Relaxed structures from a DFT study of Ge on Ga's site at the threading edge (a-type) dislocation in GaN (P63mc)

They can include metastable forms and reference structures, such as a clean host or a free molecule. Learned potentials proposed many of the starting structures, and made any amorphous part.

The defect in the dipole's cell (Ga339GeN340, net moment 1 μB), relaxed in r2SCAN:
680
Lattice="27.1054 0 -0.0001 1.511 27.6512 -0.0001 0 0 10.3674" pbc="T T T"
Ga 19.518 1.543 0
Ga 16.189 1.604 0
Ga 22.855 1.595 -0.001
Ga 12.818 1.766 0.001
Ga 26.247 1.755 0
Ga 2.554 1.938 0
Ga 9.424 1.948 0.001
Ga 17.881 4.286 -0.001
Ga 4.12 4.734 0.001
Ga 7.865 4.752 0.002
Ga 19.52 7.009 0
Ga 16.333 7.07 -0.001
Ga 17.972 9.804 0.003
Ga 21.072 9.771 0.002
Ga 24.161 9.85 0.001
Ga 14.908 9.937 0.003
Ga 27.194 10.037 0.001
Ga 11.893 10.125 0.002
Ga 19.518 12.541 0.005
Ga 22.575 12.571 0.001
Ga 16.488 12.683 0.005
Ga 25.594 12.752 0
Ga 13.496 12.89 0.003
Ga 10.523 13.118 0.002
Ga 7.512 13.281 0
Ga 21.03 15.265 0
Ga 18.032 15.388 0.014
Ga 24.039 15.443 0.002
Ga 15.065 15.658 0.006
Ga 12.071 15.858 0.005
Ga 2.898 15.968 0.001
Ga 9.042 16.01 0.004
Ga 5.968 16.051 0.002
Ga 22.468 18.095 0
Ga 16.684 18.438 0.001
Ga 13.678 18.604 0.005
Ga 1.286 18.681 0
Ga 10.612 18.745 0.005
Ga 4.384 18.793 0.002
Ga 7.504 18.813 0.003
Ga 18.634 21.086 0.007
Ga 23.431 21.176 0.003
Ga 15.461 21.308 0.01
Ga 26.602 21.353 0.003
Ga 2.691 21.494 0
Ga 9.103 21.544 0.003
Ga 12.293 21.453 0.004
Ga 5.899 21.56 0.001
Ga 21.024 23.655 0.01
Ga 17.505 23.892 0.006
Ga 24.57 23.932 0.002
Ga 14.121 24.09 0.004
Ga 27.966 24.115 0
Ga 4.204 24.25 0
Ga 10.796 24.234 0.002
Ga 7.503 24.289 0.001
Ga 19.343 26.475 0
Ga 22.715 26.479 -0.001
Ga 15.935 26.659 0.003
Ga 26.145 26.671 0.002
Ga 2.447 26.849 0.001
Ga 12.546 26.844 0.003
Ga 5.835 26.998 0
Ga 9.171 26.996 0
N 19.571 18.085 1.847
N 17.975 9.814 1.948
N 21.075 9.778 1.946
N 24.167 9.857 1.945
N 27.208 10.049 1.943
N 11.877 10.141 1.948
N 3.033 10.372 1.924
N 8.941 10.414 1.926
N 5.987 10.646 1.901
N 19.523 12.56 1.94
N 22.57 12.582 1.936
N 16.5 12.702 1.946
N 25.581 12.77 1.939
N 13.507 12.912 1.948
N 1.434 13.063 1.936
N 10.531 13.132 1.941
N 4.436 13.289 1.93
N 7.525 13.31 1.931
N 21.033 15.289 1.916
N 18.042 15.423 1.941
N 24.023 15.465 1.932
N 15.079 15.681 1.95
N 26.974 15.778 1.938
N 12.083 15.876 1.947
N 2.887 15.986 1.939
N 9.055 16.028 1.943
N 5.969 16.065 1.941
N 22.483 18.116 1.906
N 16.687 18.439 1.943
N 25.369 18.494 1.927
N 13.676 18.619 1.948
N 1.291 18.694 1.942
N 4.386 18.8 1.946
N 7.508 18.819 1.948
N 10.617 18.756 1.949
N 23.502 21.178 1.939
N 19.519 1.523 1.965
N 16.191 1.581 1.967
N 22.854 1.569 1.965
N 12.816 1.744 1.966
N 26.249 1.726 1.964
N 2.559 1.912 1.967
N 9.419 1.926 1.969
N 5.993 2.09 1.975
N 17.88 4.273 1.961
N 21.161 4.26 1.96
N 24.468 4.332 1.961
N 14.586 4.367 1.963
N 0.727 4.494 1.963
N 11.242 4.533 1.965
N 4.166 4.707 1.972
N 7.817 4.725 1.974
N 19.522 7.006 1.955
N 22.73 7.028 1.954
N 16.322 7.071 1.956
N 25.951 7.141 1.954
N 13.12 7.209 1.958
N 2.09 7.357 1.952
N 9.892 7.41 1.955
N 5.21 7.793 1.952
N 6.779 7.804 1.953
N 14.905 9.951 1.95
N 18.543 21.149 1.95
N 15.456 21.303 1.965
N 26.61 21.347 1.954
N 2.694 21.487 1.953
N 9.105 21.54 1.956
N 12.294 21.451 1.957
N 5.902 21.553 1.954
N 21.027 23.621 1.984
N 17.496 23.881 1.973
N 24.571 23.902 1.966
N 14.12 24.067 1.965
N 27.968 24.087 1.96
N 4.203 24.228 1.961
N 10.799 24.215 1.963
N 7.505 24.273 1.962
N 19.347 26.45 1.972
N 22.713 26.45 1.971
N 15.934 26.634 1.968
N 26.144 26.637 1.966
N 2.446 26.818 1.964
N 12.547 26.817 1.966
N 5.831 26.972 1.967
N 9.176 26.972 1.968
Ga 19.918 19.958 2.439
Ga 22.155 19.956 2.453
Ga 17.849 0.662 2.592
Ga 21.19 0.662 2.591
Ga 14.469 0.823 2.594
Ga 24.585 0.822 2.593
Ga 0.888 1.003 2.594
Ga 11.081 1.005 2.595
Ga 4.307 1.174 2.592
Ga 7.678 1.175 2.592
Ga 16.217 3.431 2.593
Ga 19.518 3.372 2.593
Ga 22.827 3.416 2.592
Ga 12.88 3.585 2.594
Ga 26.183 3.563 2.593
Ga 2.481 3.751 2.597
Ga 9.497 3.768 2.598
Ga 5.993 3.967 2.598
Ga 17.907 6.117 2.594
Ga 21.132 6.102 2.593
Ga 14.685 6.211 2.593
Ga 24.37 6.172 2.592
Ga 0.525 6.33 2.591
Ga 11.448 6.374 2.592
Ga 3.816 6.529 2.592
Ga 8.174 6.551 2.594
Ga 19.518 8.844 2.596
Ga 16.4 8.911 2.597
Ga 22.647 8.865 2.595
Ga 25.754 8.977 2.595
Ga 13.322 9.052 2.598
Ga 1.699 9.182 2.597
Ga 10.29 9.242 2.598
Ga 4.609 9.55 2.59
Ga 7.376 9.566 2.59
Ga 17.976 11.644 2.597
Ga 21.056 11.605 2.595
Ga 24.129 11.687 2.593
Ga 14.941 11.793 2.598
Ga 27.152 11.891 2.592
Ga 11.943 11.992 2.595
Ga 3.006 12.193 2.592
Ga 8.97 12.236 2.594
Ga 5.986 12.402 2.592
Ga 19.51 14.372 2.598
Ga 22.575 14.395 2.591
Ga 16.49 14.532 2.6
Ga 25.586 14.601 2.591
Ga 13.518 14.76 2.595
Ga 1.439 14.894 2.59
Ga 10.525 14.964 2.595
Ga 4.446 15.093 2.594
Ga 7.505 15.114 2.595
Ga 21.043 17.081 2.569
Ga 18.043 17.243 2.584
Ga 24.023 17.288 2.58
Ga 15.121 17.53 2.597
Ga 26.942 17.616 2.587
Ga 12.107 17.714 2.595
Ga 2.865 17.809 2.592
Ga 5.952 17.886 2.594
Ga 9.048 17.851 2.595
Ga 16.949 20.265 2.609
Ga 25.113 20.31 2.589
Ga 1.138 20.517 2.591
Ga 13.832 20.453 2.597
Ga 4.315 20.627 2.591
Ga 7.501 20.648 2.593
Ga 10.677 20.586 2.594
Ga 19.139 22.903 2.597
Ga 22.918 22.931 2.589
Ga 15.744 23.122 2.591
Ga 26.331 23.16 2.586
Ga 2.57 23.315 2.589
Ga 12.421 23.282 2.592
Ga 5.865 23.386 2.591
Ga 9.138 23.374 2.592
Ga 21.028 25.528 2.588
Ga 17.592 25.713 2.595
Ga 24.476 25.729 2.593
Ga 14.198 25.898 2.595
Ga 27.89 25.915 2.592
Ga 4.169 26.066 2.591
Ga 7.504 26.115 2.592
Ga 10.831 26.055 2.593
N 17.911 6.122 4.547
N 21.125 6.109 4.546
N 14.71 6.212 4.546
N 24.345 6.178 4.545
N 0.444 6.322 4.541
N 11.533 6.361 4.543
N 3.559 6.488 4.521
N 8.437 6.508 4.523
N 19.514 8.839 4.54
N 16.402 8.902 4.541
N 22.64 8.86 4.539
N 13.34 9.037 4.54
N 25.738 8.966 4.536
N 1.66 9.163 4.532
N 10.332 9.219 4.535
N 4.537 9.535 4.502
N 7.452 9.551 4.503
N 17.967 11.63 4.536
N 21.054 11.594 4.534
N 24.136 11.672 4.532
N 14.937 11.779 4.539
N 27.156 11.876 4.532
N 11.941 11.973 4.539
N 3.002 12.188 4.523
N 8.977 12.229 4.526
N 5.988 12.366 4.512
N 19.498 14.35 4.529
N 22.583 14.372 4.523
N 16.491 14.526 4.538
N 25.591 14.592 4.528
N 13.513 14.742 4.54
N 1.445 14.884 4.529
N 10.52 14.952 4.536
N 4.453 15.077 4.528
N 7.498 15.098 4.53
N 21.027 17.015 4.478
N 18.085 17.252 4.508
N 23.994 17.286 4.507
N 15.143 17.514 4.543
N 26.924 17.606 4.531
N 12.114 17.703 4.542
N 2.859 17.801 4.535
N 9.046 17.842 4.539
N 5.949 17.88 4.537
N 20.241 19.854 4.497
N 21.815 19.869 4.507
N 24.953 20.299 4.539
N 28.191 20.517 4.546
N 4.299 20.63 4.546
N 10.693 20.586 4.549
N 7.5 20.651 4.547
N 17.844 0.688 4.56
N 21.193 0.689 4.559
N 14.47 0.846 4.558
N 24.583 0.851 4.556
N 0.886 1.031 4.558
N 11.083 1.028 4.559
N 4.311 1.207 4.562
N 7.673 1.206 4.563
N 16.217 3.447 4.554
N 19.517 3.389 4.554
N 22.825 3.437 4.553
N 12.888 3.599 4.555
N 26.174 3.583 4.553
N 2.467 3.766 4.561
N 9.511 3.779 4.562
N 5.994 4.027 4.574
N 17.115 20.246 4.561
N 13.887 20.446 4.554
N 19.201 22.927 4.57
N 22.864 22.958 4.558
N 15.771 23.129 4.56
N 26.305 23.172 4.553
N 2.56 23.331 4.552
N 12.43 23.293 4.556
N 5.863 23.4 4.552
N 9.14 23.386 4.553
N 21.029 25.567 4.567
N 17.599 25.732 4.564
N 24.469 25.753 4.56
N 14.201 25.919 4.559
N 27.885 25.941 4.556
N 4.171 26.093 4.557
N 7.503 26.135 4.556
N 10.829 26.078 4.558
Ga 4.883 7.711 5.086
Ga 7.109 7.726 5.088
Ga 19.518 1.545 5.183
Ga 16.188 1.605 5.184
Ga 22.856 1.596 5.183
Ga 12.819 1.765 5.185
Ga 26.246 1.752 5.184
Ga 2.554 1.935 5.184
Ga 9.425 1.946 5.184
Ga 5.993 2.122 5.181
Ga 17.881 4.286 5.183
Ga 21.159 4.274 5.182
Ga 24.461 4.349 5.18
Ga 14.592 4.38 5.181
Ga 0.707 4.507 5.178
Ga 11.262 4.542 5.179
Ga 4.119 4.734 5.185
Ga 7.865 4.751 5.186
Ga 19.52 7.009 5.183
Ga 22.716 7.032 5.182
Ga 16.333 7.071 5.183
Ga 25.907 7.143 5.18
Ga 13.166 7.205 5.181
Ga 1.943 7.349 5.18
Ga 10.042 7.397 5.181
Ga 17.972 9.804 5.187
Ga 21.072 9.771 5.186
Ga 24.162 9.849 5.185
Ga 14.909 9.94 5.187
Ga 27.192 10.041 5.184
Ga 11.894 10.126 5.186
Ga 3.011 10.371 5.179
Ga 8.967 10.411 5.181
Ga 5.988 10.57 5.168
Ga 19.517 12.542 5.189
Ga 22.578 12.566 5.186
Ga 16.494 12.691 5.188
Ga 25.588 12.762 5.183
Ga 13.498 12.893 5.187
Ga 1.443 13.054 5.182
Ga 10.524 13.12 5.186
Ga 4.45 13.261 5.183
Ga 7.512 13.282 5.184
Ga 21.037 15.263 5.185
Ga 18.051 15.428 5.184
Ga 24.02 15.466 5.179
Ga 15.073 15.663 5.189
Ga 26.981 15.765 5.182
Ga 12.076 15.86 5.189
Ga 2.895 15.97 5.185
Ga 9.044 16.011 5.188
Ga 5.967 16.052 5.186
Ga 19.649 18.109 5.177
Ga 22.414 18.115 5.156
Ga 16.728 18.417 5.194
Ga 25.33 18.475 5.187
Ga 13.694 18.604 5.192
Ga 1.273 18.681 5.186
Ga 10.619 18.744 5.189
Ga 4.378 18.793 5.186
Ga 7.504 18.813 5.187
Ga 18.853 21.095 5.199
Ga 23.218 21.13 5.167
Ga 15.558 21.289 5.186
Ga 26.513 21.334 5.178
Ga 12.326 21.448 5.187
Ga 2.662 21.489 5.183
Ga 9.111 21.542 5.186
Ga 5.893 21.558 5.185
Ga 21.029 23.686 5.194
Ga 17.52 23.886 5.194
Ga 24.55 23.91 5.189
Ga 14.135 24.077 5.187
Ga 27.953 24.102 5.184
Ga 4.199 24.245 5.183
Ga 10.802 24.229 5.185
Ga 7.504 24.287 5.185
Ga 19.344 26.481 5.185
Ga 22.717 26.484 5.184
Ga 15.938 26.656 5.188
Ga 26.14 26.663 5.186
Ga 2.443 26.844 5.184
Ga 12.549 26.839 5.186
Ga 5.834 26.996 5.183
Ga 9.173 26.994 5.184
N 19.519 1.523 7.149
N 22.854 1.569 7.149
N 12.817 1.743 7.15
N 26.249 1.726 7.148
N 17.88 4.273 7.145
N 21.161 4.26 7.144
N 24.468 4.332 7.145
N 14.587 4.367 7.146
N 0.727 4.494 7.147
N 11.242 4.532 7.149
N 19.522 7.006 7.139
N 22.73 7.028 7.138
N 16.322 7.071 7.14
N 25.951 7.141 7.138
N 13.12 7.209 7.141
N 2.09 7.357 7.136
N 9.892 7.409 7.138
N 5.21 7.793 7.135
N 6.779 7.804 7.136
N 17.975 9.814 7.132
N 21.074 9.778 7.13
N 24.167 9.857 7.129
N 14.905 9.951 7.134
N 27.208 10.049 7.126
N 11.877 10.141 7.131
N 3.033 10.372 7.108
N 8.941 10.414 7.11
N 5.987 10.646 7.085
N 19.523 12.561 7.124
N 22.57 12.582 7.121
N 16.501 12.703 7.129
N 25.581 12.77 7.121
N 13.506 12.912 7.132
N 1.434 13.063 7.12
N 10.531 13.132 7.124
N 4.436 13.289 7.113
N 7.525 13.31 7.115
N 21.034 15.295 7.113
N 18.042 15.432 7.121
N 24.024 15.467 7.109
N 15.077 15.681 7.132
N 26.975 15.779 7.122
N 12.083 15.877 7.13
N 2.886 15.987 7.122
N 9.055 16.028 7.126
N 5.969 16.065 7.124
N 19.576 18.11 7.085
N 22.483 18.11 7.063
N 16.688 18.434 7.135
N 25.366 18.495 7.122
N 13.677 18.619 7.134
N 1.289 18.693 7.125
N 4.385 18.8 7.129
N 7.508 18.819 7.131
N 10.617 18.755 7.132
N 18.608 21.124 7.124
N 23.474 21.172 7.082
N 15.471 21.302 7.129
N 26.601 21.347 7.122
N 2.691 21.487 7.133
N 9.107 21.539 7.138
N 12.3 21.45 7.137
N 5.901 21.553 7.136
N 14.122 24.064 7.148
N 27.967 24.086 7.143
N 4.203 24.228 7.144
N 10.799 24.214 7.146
N 7.505 24.273 7.145
N 26.144 26.636 7.149
N 2.446 26.818 7.147
N 12.548 26.816 7.149
N 16.192 1.581 7.151
N 2.559 1.912 7.151
N 9.419 1.926 7.152
N 5.993 2.089 7.158
N 4.166 4.706 7.156
N 7.817 4.725 7.157
N 21.03 23.621 7.173
N 17.501 23.872 7.158
N 24.57 23.896 7.152
N 19.348 26.448 7.157
N 22.712 26.45 7.156
N 15.936 26.631 7.152
N 5.831 26.972 7.15
N 9.176 26.971 7.151
Ga 21.034 17.098 7.737
Ga 22.179 19.932 7.715
Ga 17.849 0.661 7.776
Ga 21.189 0.661 7.776
Ga 14.47 0.821 7.778
Ga 24.584 0.822 7.776
Ga 0.888 1.002 7.777
Ga 11.082 1.004 7.779
Ga 4.307 1.174 7.775
Ga 7.678 1.175 7.776
Ga 16.217 3.43 7.777
Ga 19.518 3.372 7.776
Ga 22.827 3.416 7.776
Ga 12.881 3.584 7.777
Ga 26.183 3.563 7.776
Ga 2.481 3.751 7.78
Ga 9.497 3.768 7.781
Ga 5.993 3.967 7.781
Ga 17.907 6.117 7.777
Ga 21.132 6.101 7.777
Ga 14.685 6.211 7.777
Ga 24.37 6.172 7.776
Ga 0.525 6.33 7.775
Ga 11.448 6.373 7.776
Ga 3.816 6.529 7.776
Ga 8.174 6.551 7.778
Ga 19.518 8.844 7.779
Ga 16.4 8.912 7.781
Ga 22.647 8.865 7.779
Ga 25.754 8.977 7.779
Ga 13.322 9.052 7.781
Ga 1.698 9.182 7.78
Ga 10.29 9.242 7.782
Ga 4.609 9.549 7.774
Ga 7.376 9.566 7.774
Ga 17.976 11.645 7.781
Ga 21.055 11.606 7.778
Ga 24.13 11.688 7.777
Ga 14.941 11.794 7.78
Ga 27.151 11.891 7.775
Ga 11.943 11.992 7.778
Ga 3.006 12.193 7.775
Ga 8.97 12.236 7.777
Ga 5.986 12.402 7.776
Ga 19.506 14.376 7.774
Ga 22.578 14.398 7.77
Ga 16.492 14.536 7.776
Ga 25.585 14.602 7.771
Ga 13.517 14.76 7.779
Ga 1.439 14.894 7.774
Ga 10.525 14.964 7.778
Ga 4.446 15.094 7.778
Ga 7.505 15.115 7.779
Ga 18.058 17.252 7.764
Ga 24.013 17.288 7.765
Ga 15.12 17.528 7.778
Ga 26.941 17.617 7.773
Ga 12.107 17.715 7.779
Ga 2.864 17.809 7.776
Ga 5.952 17.886 7.777
Ga 9.048 17.852 7.778
Ga 19.908 19.906 7.815
Ga 16.962 20.269 7.775
Ga 25.103 20.32 7.764
Ga 1.133 20.519 7.767
Ga 13.839 20.454 7.773
Ga 4.314 20.627 7.772
Ga 7.501 20.649 7.774
Ga 10.68 20.587 7.775
Ga 19.145 22.888 7.79
Ga 22.919 22.916 7.776
Ga 15.744 23.118 7.775
Ga 26.332 23.158 7.769
Ga 2.57 23.314 7.771
Ga 12.421 23.281 7.774
Ga 5.865 23.386 7.774
Ga 9.138 23.373 7.775
Ga 21.029 25.524 7.776
Ga 17.594 25.707 7.777
Ga 24.476 25.727 7.774
Ga 14.198 25.897 7.777
Ga 27.89 25.915 7.774
Ga 4.169 26.066 7.774
Ga 7.504 26.115 7.775
Ga 10.831 26.055 7.776
N 22.458 19.793 9.596
N 17.845 0.684 9.744
N 21.191 0.686 9.744
N 14.469 0.848 9.742
N 24.585 0.855 9.739
N 0.887 1.035 9.741
N 11.081 1.032 9.743
N 4.312 1.209 9.746
N 7.673 1.208 9.747
N 16.217 3.447 9.738
N 19.517 3.388 9.738
N 22.824 3.436 9.737
N 12.888 3.6 9.738
N 26.174 3.585 9.737
N 2.468 3.768 9.744
N 9.511 3.781 9.746
N 17.911 6.121 9.731
N 21.125 6.109 9.73
N 14.71 6.211 9.73
N 24.344 6.178 9.728
N 0.444 6.322 9.724
N 11.533 6.361 9.727
N 3.559 6.488 9.705
N 8.437 6.508 9.707
N 19.514 8.84 9.724
N 16.402 8.902 9.724
N 22.64 8.86 9.722
N 13.339 9.036 9.723
N 25.737 8.966 9.72
N 1.661 9.161 9.715
N 10.331 9.218 9.718
N 4.538 9.534 9.686
N 7.452 9.55 9.687
N 17.967 11.63 9.72
N 21.054 11.595 9.717
N 24.134 11.675 9.716
N 14.933 11.774 9.722
N 27.161 11.87 9.715
N 11.939 11.971 9.722
N 3.004 12.186 9.706
N 8.976 12.228 9.709
N 5.988 12.365 9.696
N 19.496 14.353 9.708
N 22.577 14.385 9.704
N 16.478 14.515 9.716
N 25.603 14.575 9.709
N 13.507 14.738 9.724
N 1.45 14.879 9.713
N 10.517 14.95 9.719
N 4.455 15.075 9.711
N 7.498 15.096 9.713
N 20.985 17.071 9.699
N 18.069 17.222 9.727
N 24.024 17.24 9.694
N 15.128 17.504 9.724
N 26.944 17.598 9.714
N 12.104 17.699 9.725
N 2.868 17.798 9.719
N 9.042 17.84 9.723
N 5.951 17.878 9.721
N 19.755 19.753 9.736
N 16.926 20.268 9.726
N 25.118 20.318 9.717
N 13.825 20.448 9.732
N 1.139 20.518 9.724
N 4.315 20.63 9.727
N 10.673 20.585 9.73
N 7.499 20.65 9.729
N 22.903 22.96 9.749
N 15.746 23.142 9.746
N 26.328 23.184 9.739
N 2.569 23.335 9.736
N 12.419 23.297 9.74
N 5.865 23.402 9.735
N 9.137 23.388 9.736
N 17.594 25.735 9.745
N 24.476 25.765 9.74
N 14.196 25.928 9.742
N 27.891 25.95 9.739
N 4.173 26.097 9.74
N 7.503 26.138 9.74
N 10.826 26.082 9.742
N 5.994 4.028 9.757
N 19.162 22.904 9.76
N 21.027 25.548 9.754
Ga 4.883 7.71 10.27
Ga 7.109 7.726 10.272
Ga 5.993 2.124 10.365
Ga 21.159 4.274 10.366
Ga 24.461 4.349 10.364
Ga 14.593 4.379 10.365
Ga 0.707 4.508 10.362
Ga 11.262 4.542 10.362
Ga 22.716 7.032 10.366
Ga 25.906 7.143 10.363
Ga 13.166 7.204 10.364
Ga 1.944 7.348 10.363
Ga 10.042 7.397 10.365
Ga 3.011 10.37 10.363
Ga 8.967 10.411 10.364
Ga 5.988 10.57 10.352
Ga 1.444 13.051 10.365
Ga 4.451 13.26 10.366
Ga 26.987 15.76 10.364
Ge 19.584 18.098 10.351
Ga 25.352 18.476 10.353
